Relaxed structures: Fm-3m TiN(100) on P42/mnm RuO2(100)

3 cells of TiN(100) on 2 of RuO2(100), with [011] along [001]; the film is strained by +3.9% and −0.5% in the plane and −0.5% along its normal. The learned potential PET-MAD placed the film on the substrate, for up to three pairs of terminations. DFT then relaxed up to 6 Å on each side of the interface, with the rest of the substrate held and the rest of the film rigid, and the same atoms of each slab alone.

The interface (18 N, 24 O, 12 Ru and 18 Ti atoms), relaxed in r2SCAN+rVV10:
72
Lattice="3.1103 0 0 0 8.9371 0 0 0 38.4" pbc="T T F"
O 3.109 1.589 6.512
O 3.109 6.058 6.512
Ru 1.554 2.157 7.44
Ru 1.554 6.625 7.44
O 0.001 3.132 8.285
O 0.001 7.601 8.285
O 1.555 0.871 8.812
O 1.555 5.34 8.812
Ru 0 0.006 9.681
Ru 0 4.475 9.681
O 1.556 3.604 10.549
O 1.556 8.073 10.549
O 0.001 1.369 11.06
O 0.001 5.838 11.06
Ru 1.555 2.234 11.924
Ru 1.555 6.703 11.924
O 0 3.104 12.793
O 0 7.572 12.793
O 1.555 0.869 13.289
O 1.555 5.338 13.289
Ru 0 4.463 14.128
Ru 0 0.003 14.188
O 1.556 3.647 15.026
O 1.556 8.06 15.066
O 0.002 1.459 15.484
O 0.001 5.781 15.533
Ru 1.557 2.323 16.393
Ru 1.556 6.661 16.353
O 0.002 7.417 17.265
O 0.002 3.123 17.373
O 1.558 0.757 17.494
Ru 0.003 8.901 18.36
O 1.559 4.954 19.092
Ru 0.004 3.608 19.326
O 1.558 8.175 19.439
O 1.559 2.251 19.523
Ti 1.563 4.998 20.987
Ti 1.562 7.957 21.247
Ti 1.566 1.925 21.336
N 0.008 0.542 21.437
N 0.009 3.55 21.398
N 0.007 6.487 21.37
Ti 0.009 3.566 23.424
Ti 0.008 6.461 23.44
N 1.564 7.969 23.443
Ti 0.009 0.507 23.506
N 1.564 2.019 23.459
N 1.564 5.011 23.453
Ti 1.564 2.015 25.548
N 0.009 0.532 25.586
N 0.009 3.522 25.552
Ti 1.564 5.004 25.57
N 0.009 6.482 25.568
Ti 1.564 7.992 25.553
N 1.566 2.023 27.646
N 1.566 5.002 27.646
N 1.566 7.981 27.646
Ti 0.007 0.534 27.671
Ti 0.007 3.513 27.671
Ti 0.007 6.492 27.671
Ti 1.564 2.022 29.742
Ti 1.564 5.001 29.742
Ti 1.564 7.98 29.742
N 0.011 0.533 29.761
N 0.011 3.512 29.761
N 0.011 6.491 29.761
Ti 0.011 0.532 31.725
Ti 0.011 3.511 31.725
Ti 0.011 6.49 31.725
N 1.568 2.023 31.889
N 1.568 5.002 31.889
N 1.568 7.981 31.889

The strained slab of Fm-3m TiN(100) alone (18 N and 18 Ti atoms), relaxed in r2SCAN+rVV10:
36
Lattice="3.1103 0 0 0 8.9371 0 0 0 24" pbc="T T F"
N 0.013 0.513 6.742
N 0.013 3.492 6.742
N 0.013 6.471 6.742
Ti 1.568 2.002 6.898
Ti 1.568 4.981 6.898
Ti 1.568 7.961 6.898
Ti 0.013 0.513 8.909
N 1.568 2.003 8.851
Ti 0.013 3.493 8.908
N 1.568 4.982 8.851
Ti 0.013 6.471 8.908
N 1.568 7.961 8.851
Ti 1.568 2.002 10.95
Ti 1.568 4.981 10.95
Ti 1.568 7.961 10.95
N 0.013 0.513 10.985
N 0.013 3.492 10.985
N 0.013 6.471 10.985
N 1.57 2.002 13.038
N 1.57 4.981 13.038
N 1.57 7.96 13.038
Ti 0.012 0.513 13.062
Ti 0.012 3.492 13.062
Ti 0.012 6.472 13.062
Ti 1.568 2.001 15.133
Ti 1.568 4.98 15.133
Ti 1.568 7.96 15.133
N 0.015 0.512 15.153
N 0.015 3.491 15.153
N 0.015 6.47 15.153
Ti 0.015 0.511 17.116
Ti 0.015 3.49 17.116
Ti 0.015 6.47 17.116
N 1.573 2.003 17.28
N 1.573 4.982 17.28
N 1.573 7.961 17.28
